Relaxed surfaces of Fe9Ti7O24 (P1)

Miller indices refer to the conventional cell with roughly a = 7.6 Å, b = 7.6 Å, c = 8.9 Å, alpha = 67.0°, beta = 67.0°, gamma = 85.7°. A slab's termination, or an adsorbate's site, needn't be the most stable one. Unless it was free, the lattice is the bulk crystal's, which may come from another functional.

A (001) slab (9 Fe, 24 O and 7 Ti atoms, net moment 28 μB), relaxed in r2SCAN+U with the first 16 atoms held:
40
Lattice="7.4973 0 0 0.6095 7.516 0 0 0 20.9518" pbc="T T F"
Fe 1.662 1.504 8.088
Ti 5.363 1.572 8.112
Ti 1.968 5.231 8.092
Fe 5.665 5.271 8.101
O 3.644 2.224 8.405
O 7.758 6.01 8.4
O 2.945 7.081 8.523
O 6.323 3.334 8.587
O 5.972 1.105 9.84
O 2.509 4.867 9.83
O 5.162 5.907 9.955
O 1.151 2.196 10.053
Fe 3.185 2.932 10.333
Ti 6.908 2.881 10.293
Ti 3.472 6.655 10.288
Fe 7.244 6.653 10.264
O 2.658 1.361 6.158
O 6.636 5.317 6.179
O 5.252 2.601 6.35
O 1.751 6.413 6.31
Fe 3.461 3.064 6.599
Fe 7.054 3.354 6.577
Ti 7.524 6.824 6.696
Fe 3.627 7.118 6.672
O 3.746 4.991 7.148
O 7.262 1.151 7.309
O 1.465 3.615 7.309
O 5.518 7.406 7.313
O 7.348 4.523 11.044
O 3.341 0.785 11.086
O 5.079 3.234 11.19
O 1.699 6.996 11.202
Ti 5.428 5.126 11.694
Fe 5.241 1.061 11.812
Ti 1.38 1.402 11.754
Fe 1.76 4.862 11.834
O 7.148 1.762 12.108
O 3.735 5.574 12.061
O 6.333 6.64 12.187
O 2.191 2.965 12.296

A (001) slab (9 Fe, 24 O and 7 Ti atoms, net moment 28 μB), relaxed in r2SCAN+U with the first 12 atoms held:
40
Lattice="7.4973 0 0 0.6095 7.516 0 0 0 20.9518" pbc="T T F"
O 2.191 2.965 6.157
O 7.148 1.762 6.345
O 6.333 6.64 6.267
O 3.735 5.574 6.392
Fe 5.241 1.061 6.641
Fe 1.76 4.862 6.619
Ti 1.38 1.402 6.7
Ti 5.428 5.126 6.759
O 5.079 3.234 7.263
O 1.699 6.996 7.251
O 3.341 0.785 7.367
O 7.348 4.523 7.409
Fe 3.233 2.889 8.096
Ti 6.823 2.877 8.129
Ti 3.403 6.675 8.1
Fe 7.319 6.662 8.099
O 1.108 2.104 8.452
O 5.147 5.854 8.511
O 5.972 1.06 8.68
O 2.534 4.818 8.679
O 6.313 3.361 9.83
O 2.904 7.136 9.851
O 3.642 2.269 9.97
O 7.789 6.033 9.977
Ti 5.406 1.552 10.404
Ti 2.027 5.178 10.408
Fe 5.559 5.243 10.422
Fe 1.538 1.497 10.452
O 7.213 1.157 11.219
O 1.438 3.593 11.178
O 5.49 7.405 11.162
O 3.729 4.996 11.337
Ti 7.5 6.766 11.672
Fe 3.576 7.162 11.724
Fe 3.44 3.039 11.804
Fe 7.033 3.359 11.887
O 5.229 2.621 12.105
O 1.736 6.409 12.109
O 2.604 1.392 12.274
O 6.613 5.295 12.257

A (001) slab with CO added as an adsorbate (1 C, 9 Fe, 25 O and 7 Ti atoms, net moment 28 μB), relaxed in r2SCAN+U with the first 12 atoms held:
42
Lattice="7.4973 0 0 0.6095 7.516 0 0 0 20.9518" pbc="T T F"
O 2.658 1.361 6.157
O 6.636 5.317 6.177
O 5.252 2.601 6.348
O 1.751 6.413 6.309
Fe 3.461 3.064 6.598
Fe 7.054 3.354 6.575
Ti 7.524 6.824 6.695
Fe 3.627 7.118 6.67
O 3.746 4.991 7.147
O 7.262 1.151 7.307
O 1.465 3.615 7.308
O 5.518 7.406 7.312
Fe 1.625 1.472 7.971
Fe 5.602 5.288 8.031
Ti 5.417 1.553 8.06
Ti 2.028 5.216 8.052
O 7.795 6.075 8.431
O 3.652 2.272 8.461
O 6.307 3.393 8.621
O 2.932 7.132 8.593
O 5.978 1.084 9.777
O 2.55 4.82 9.765
O 1.094 2.119 9.915
O 5.168 5.866 9.945
Fe 3.294 2.896 10.338
Ti 6.821 2.923 10.321
Fe 7.342 6.679 10.342
Ti 3.422 6.664 10.361
O 3.368 0.758 11.112
O 7.415 4.534 11.111
O 5.138 3.241 11.218
O 1.709 7.003 11.22
Ti 1.364 1.416 11.621
Ti 5.447 5.157 11.718
Fe 5.255 1.071 11.788
Fe 1.802 4.806 11.778
O 7.149 1.78 12.093
O 3.703 5.527 12.079
O 2.279 2.892 12.194
O 6.333 6.678 12.2
C 6.026 4.218 13.862
O 6.358 3.812 14.854

A (001) slab with CO added as an adsorbate (1 C, 9 Fe, 25 O and 7 Ti atoms, net moment 28 μB), relaxed in r2SCAN+U with the first 12 atoms held:
42
Lattice="7.4973 0 0 0.6095 7.516 0 0 0 20.9518" pbc="T T F"
O 2.191 2.965 6.157
O 7.148 1.762 6.345
O 6.333 6.64 6.267
O 3.735 5.574 6.392
Fe 5.241 1.061 6.641
Fe 1.76 4.862 6.619
Ti 1.38 1.402 6.7
Ti 5.428 5.126 6.759
O 5.079 3.234 7.263
O 1.699 6.996 7.251
O 3.341 0.785 7.367
O 7.348 4.523 7.409
Fe 3.232 2.889 8.091
Ti 6.825 2.877 8.125
Ti 3.401 6.676 8.113
Fe 7.319 6.66 8.093
O 1.107 2.103 8.451
O 5.148 5.855 8.51
O 5.976 1.059 8.674
O 2.532 4.819 8.676
O 6.309 3.358 9.828
O 2.92 7.118 9.875
O 3.639 2.256 9.964
O 7.783 6.023 9.971
Fe 1.544 1.483 10.445
Ti 5.408 1.55 10.394
Ti 2.037 5.177 10.411
Fe 5.557 5.245 10.413
O 5.497 7.406 11.14
O 7.216 1.148 11.214
O 1.425 3.593 11.172
O 3.733 4.949 11.32
Ti 7.5 6.768 11.652
Fe 3.439 3.023 11.789
Fe 3.599 7.159 11.796
Fe 7.028 3.367 11.878
O 5.231 2.61 12.11
O 1.727 6.393 12.112
O 2.589 1.402 12.284
O 6.587 5.31 12.273
C 4.296 6.334 13.807
O 4.503 5.84 14.794

A (001) slab with CO added as an adsorbate (1 C, 9 Fe, 25 O and 7 Ti atoms, net moment 28 μB), relaxed in r2SCAN+U with the first 12 atoms held:
42
Lattice="7.4973 0 0 0.6095 7.516 0 0 0 20.9518" pbc="T T F"
O 2.658 1.361 6.157
O 6.636 5.317 6.177
O 5.252 2.601 6.348
O 1.751 6.413 6.309
Fe 3.461 3.064 6.598
Fe 7.054 3.354 6.575
Ti 7.524 6.824 6.695
Fe 3.627 7.118 6.67
O 3.746 4.991 7.147
O 7.262 1.151 7.307
O 1.465 3.615 7.308
O 5.518 7.406 7.312
Fe 1.63 1.471 7.965
Fe 5.605 5.282 8.006
Ti 5.415 1.553 8.063
Ti 2.03 5.213 8.063
O 7.793 6.073 8.43
O 3.654 2.276 8.465
O 6.297 3.389 8.627
O 2.924 7.13 8.594
O 5.968 1.088 9.785
O 2.542 4.821 9.776
O 1.096 2.122 9.894
O 5.168 5.885 9.913
Fe 3.33 2.939 10.339
Ti 6.842 2.916 10.321
Fe 7.347 6.693 10.326
Ti 3.382 6.668 10.376
O 3.375 0.752 11.129
O 7.416 4.544 11.067
O 1.697 7.029 11.203
O 5.166 3.249 11.273
Ti 1.403 1.452 11.605
Ti 5.448 5.172 11.615
Fe 5.274 1.062 11.811
Fe 1.737 4.881 11.936
O 3.712 5.539 12.047
O 7.182 1.776 12.083
O 2.31 2.933 12.142
O 6.351 6.645 12.212
C 1.081 5.363 13.872
O 0.773 5.661 14.914

A (001) slab with H2O added as an adsorbate (9 Fe, 2 H, 25 O and 7 Ti atoms, net moment 28 μB), relaxed in r2SCAN+U with the first 12 atoms held:
43
Lattice="7.4973 0 0 0.6095 7.516 0 0 0 20.9518" pbc="T T F"
O 2.658 1.361 6.157
O 6.636 5.317 6.177
O 5.252 2.601 6.348
O 1.751 6.413 6.309
Fe 3.461 3.064 6.598
Fe 7.054 3.354 6.575
Ti 7.524 6.824 6.695
Fe 3.627 7.118 6.67
O 3.746 4.991 7.147
O 7.262 1.151 7.307
O 1.465 3.615 7.308
O 5.518 7.406 7.312
Fe 1.625 1.467 7.97
Ti 5.415 1.55 8.054
Ti 2.028 5.219 8.052
Fe 5.594 5.307 8.052
O 7.797 6.079 8.427
O 3.65 2.267 8.46
O 6.296 3.405 8.595
O 2.94 7.131 8.6
O 5.985 1.093 9.779
O 2.564 4.822 9.763
O 1.069 2.109 9.914
O 5.183 5.866 9.99
Fe 3.29 2.891 10.335
Ti 6.803 2.957 10.286
Fe 7.321 6.67 10.345
Ti 3.448 6.656 10.369
O 7.425 4.558 11.048
O 3.358 0.766 11.122
O 5.134 3.246 11.183
O 1.703 7.017 11.229
Ti 1.343 1.42 11.613
Fe 5.252 1.063 11.777
Fe 1.797 4.818 11.752
Ti 5.447 5.133 11.82
O 3.696 5.527 12.09
O 7.13 1.85 12.163
O 2.256 2.897 12.183
O 6.324 6.67 12.239
H 6.611 3.179 13.151
O 6.18 3.996 13.535
H 6.837 4.441 14.077

A (001) slab with H2O added as an adsorbate (9 Fe, 2 H, 25 O and 7 Ti atoms, net moment 28 μB), relaxed in r2SCAN+U with the first 12 atoms held:
43
Lattice="7.4973 0 0 0.6095 7.516 0 0 0 20.9518" pbc="T T F"
O 2.191 2.965 6.157
O 7.148 1.762 6.345
O 6.333 6.64 6.267
O 3.735 5.574 6.392
Fe 5.241 1.061 6.641
Fe 1.76 4.862 6.619
Ti 1.38 1.402 6.7
Ti 5.428 5.126 6.759
O 5.079 3.234 7.263
O 1.699 6.996 7.251
O 3.341 0.785 7.367
O 7.348 4.523 7.409
Fe 3.231 2.89 8.088
Ti 6.827 2.877 8.126
Ti 3.399 6.679 8.124
Fe 7.32 6.663 8.087
O 1.109 2.106 8.446
O 5.149 5.859 8.505
O 5.981 1.061 8.677
O 2.529 4.817 8.674
O 6.318 3.359 9.833
O 2.933 7.099 9.895
O 3.636 2.255 9.969
O 7.773 6.006 9.975
Fe 1.551 1.489 10.438
Ti 5.396 1.551 10.393
Ti 2.06 5.173 10.415
Fe 5.562 5.248 10.39
O 5.509 7.4 11.109
O 7.22 1.139 11.224
O 1.431 3.597 11.206
O 3.747 4.931 11.297
Ti 7.52 6.789 11.625
Fe 3.433 3.011 11.805
Fe 7.031 3.379 11.88
Fe 3.617 7.122 11.868
O 5.238 2.614 12.113
O 1.726 6.384 12.106
O 2.621 1.37 12.304
O 6.557 5.343 12.332
H 5.351 5.86 13.198
O 4.526 6.336 13.576
H 4.838 7.018 14.179

A (001) slab with H2O added as an adsorbate (9 Fe, 2 H, 25 O and 7 Ti atoms, net moment 28 μB), relaxed in r2SCAN+U with the first 12 atoms held:
43
Lattice="7.4973 0 0 0.6095 7.516 0 0 0 20.9518" pbc="T T F"
O 2.191 2.965 6.157
O 7.148 1.762 6.345
O 6.333 6.64 6.267
O 3.735 5.574 6.392
Fe 5.241 1.061 6.641
Fe 1.76 4.862 6.619
Ti 1.38 1.402 6.7
Ti 5.428 5.126 6.759
O 5.079 3.234 7.263
O 1.699 6.996 7.251
O 3.341 0.785 7.367
O 7.348 4.523 7.409
Fe 3.24 2.882 8.102
Ti 6.821 2.879 8.139
Ti 3.405 6.673 8.098
Fe 7.316 6.669 8.089
O 1.11 2.107 8.453
O 5.148 5.854 8.513
O 5.975 1.062 8.686
O 2.547 4.814 8.68
O 6.283 3.358 9.826
O 2.905 7.142 9.85
O 3.632 2.245 9.991
O 7.792 6.017 9.956
Fe 1.542 1.505 10.439
Ti 5.441 1.574 10.422
Ti 2.017 5.167 10.405
Fe 5.555 5.207 10.422
O 7.22 1.141 11.216
O 1.477 3.581 11.157
O 5.5 7.4 11.187
O 3.74 5.013 11.353
Ti 7.478 6.736 11.644
Fe 3.587 7.146 11.703
Fe 3.449 3.049 11.79
O 5.217 2.597 12.124
Fe 7.09 3.292 12.139
O 1.725 6.413 12.099
O 6.631 5.244 12.239
O 2.572 1.384 12.334
H 1.43 1.918 13.323
O 0.737 2.522 13.741
H 0.38 2.105 14.526

A (001) slab with H2O added as an adsorbate (9 Fe, 2 H, 25 O and 7 Ti atoms, net moment 28 μB), relaxed in r2SCAN+U with the first 12 atoms held:
43
Lattice="7.4973 0 0 0.6095 7.516 0 0 0 20.9518" pbc="T T F"
O 2.191 2.965 6.157
O 7.148 1.762 6.345
O 6.333 6.64 6.267
O 3.735 5.574 6.392
Fe 5.241 1.061 6.641
Fe 1.76 4.862 6.619
Ti 1.38 1.402 6.7
Ti 5.428 5.126 6.759
O 5.079 3.234 7.263
O 1.699 6.996 7.251
O 3.341 0.785 7.367
O 7.348 4.523 7.409
Fe 3.246 2.874 8.119
Ti 6.82 2.875 8.126
Ti 3.407 6.672 8.097
Fe 7.311 6.676 8.093
O 1.113 2.111 8.447
O 5.148 5.851 8.518
O 5.969 1.062 8.692
O 2.545 4.815 8.677
O 6.301 3.346 9.815
O 2.905 7.158 9.851
O 3.635 2.247 10.014
O 7.773 6.008 9.964
Fe 1.52 1.533 10.424
Ti 5.482 1.598 10.44
Ti 1.98 5.165 10.389
Fe 5.597 5.18 10.427
O 7.218 1.109 11.205
O 1.519 3.58 11.154
O 5.497 7.411 11.216
O 3.755 5.041 11.331
Ti 7.472 6.728 11.674
Fe 3.618 7.074 11.666
Fe 3.471 3.108 11.773
O 5.23 2.659 12.118
O 1.73 6.404 12.087
O 6.625 5.23 12.245
O 2.592 1.357 12.365
Fe 7.142 3.261 12.397
H 1.834 1.653 13.033
O 0.842 2.473 13.708
H 0.551 2.215 14.583

A (001) slab with H2O added as an adsorbate (9 Fe, 2 H, 25 O and 7 Ti atoms, net moment 28 μB), relaxed in r2SCAN+U with the first 12 atoms held:
43
Lattice="7.4973 0 0 0.6095 7.516 0 0 0 20.9518" pbc="T T F"
O 2.658 1.361 6.157
O 6.636 5.317 6.177
O 5.252 2.601 6.348
O 1.751 6.413 6.309
Fe 3.461 3.064 6.598
Fe 7.054 3.354 6.575
Ti 7.524 6.824 6.695
Fe 3.627 7.118 6.67
O 3.746 4.991 7.147
O 7.262 1.151 7.307
O 1.465 3.615 7.308
O 5.518 7.406 7.312
Fe 1.624 1.479 7.974
Fe 5.604 5.282 8.005
Ti 5.414 1.555 8.068
Ti 2.031 5.212 8.061
O 7.794 6.065 8.423
O 3.655 2.278 8.474
O 6.292 3.385 8.632
O 2.929 7.135 8.587
O 5.961 1.079 9.793
O 2.573 4.825 9.765
O 1.099 2.131 9.921
O 5.19 5.918 9.921
Ti 6.843 2.922 10.328
Fe 7.349 6.687 10.314
Fe 3.304 2.931 10.353
Ti 3.367 6.682 10.376
O 7.406 4.548 11.043
O 3.366 0.763 11.146
O 1.684 7.043 11.189
O 5.153 3.27 11.27
Ti 1.387 1.456 11.637
Ti 5.435 5.165 11.598
Fe 5.259 1.06 11.812
Fe 1.76 4.892 11.924
O 3.719 5.566 12.032
O 7.153 1.772 12.094
O 2.281 2.931 12.184
O 6.359 6.634 12.282
H 7.55 6.162 13.274
O 0.863 5.713 13.673
H 0.56 5.123 14.369

A (001) slab with H2O added as an adsorbate (9 Fe, 2 H, 25 O and 7 Ti atoms, net moment 28 μB), relaxed in r2SCAN+U with the first 12 atoms held:
43
Lattice="7.4973 0 0 0.6095 7.516 0 0 0 20.9518" pbc="T T F"
O 2.658 1.361 6.157
O 6.636 5.317 6.177
O 5.252 2.601 6.348
O 1.751 6.413 6.309
Fe 3.461 3.064 6.598
Fe 7.054 3.354 6.575
Ti 7.524 6.824 6.695
Fe 3.627 7.118 6.67
O 3.746 4.991 7.147
O 7.262 1.151 7.307
O 1.465 3.615 7.308
O 5.518 7.406 7.312
Fe 1.622 1.466 7.978
Fe 5.604 5.279 8.013
Ti 5.429 1.548 8.057
Ti 2.023 5.228 8.054
O 3.649 2.261 8.448
O 7.797 6.075 8.428
O 6.308 3.389 8.64
O 2.938 7.118 8.591
O 5.952 1.099 9.791
O 2.554 4.811 9.77
O 1.104 2.164 9.939
O 5.205 5.903 9.889
Fe 3.298 2.895 10.284
Ti 3.579 6.574 10.34
Fe 7.198 6.613 10.341
Ti 6.753 2.95 10.365
O 3.318 0.757 11.161
O 7.345 4.534 11.2
O 1.632 7 11.155
O 5.075 3.234 11.251
Ti 1.3 1.268 11.521
Fe 5.235 1.052 11.802
Fe 1.725 4.927 11.753
O 3.652 5.528 12.034
O 7.153 1.753 12.073
Ti 5.461 5.036 12.152
O 6.249 6.67 12.242
O 2.256 2.94 12.294
H 2.978 2.923 12.932
O 5.591 4.34 13.847
H 5.904 4.884 14.573

A (001) slab (9 Fe, 24 O and 7 Ti atoms, net moment 28 μB), relaxed in r2SCAN+U with the first 12 atoms held:
40
Lattice="7.4973 0 0 0.6095 7.516 0 0 0 20.9518" pbc="T T F"
O 2.658 1.361 6.157
O 6.636 5.317 6.177
O 5.252 2.601 6.348
O 1.751 6.413 6.309
Fe 3.461 3.064 6.598
Fe 7.054 3.354 6.575
Ti 7.524 6.824 6.695
Fe 3.627 7.118 6.67
O 3.746 4.991 7.147
O 7.262 1.151 7.307
O 1.465 3.615 7.308
O 5.518 7.406 7.312
Fe 1.629 1.473 7.97
Fe 5.606 5.28 8.012
Ti 5.416 1.553 8.064
Ti 2.029 5.215 8.051
O 7.794 6.074 8.43
O 3.652 2.274 8.465
O 6.301 3.386 8.63
O 2.925 7.136 8.592
O 5.97 1.082 9.783
O 2.553 4.819 9.76
O 1.102 2.117 9.916
O 5.167 5.879 9.918
Fe 3.319 2.906 10.346
Ti 6.833 2.908 10.329
Fe 7.35 6.69 10.34
Ti 3.396 6.676 10.37
O 3.373 0.758 11.12
O 7.418 4.531 11.09
O 1.704 7.008 11.219
O 5.158 3.243 11.266
Ti 1.382 1.428 11.63
Ti 5.447 5.171 11.63
Fe 5.264 1.063 11.817
Fe 1.794 4.813 11.783
O 3.707 5.531 12.045
O 7.163 1.765 12.083
O 2.291 2.905 12.186
O 6.335 6.652 12.198
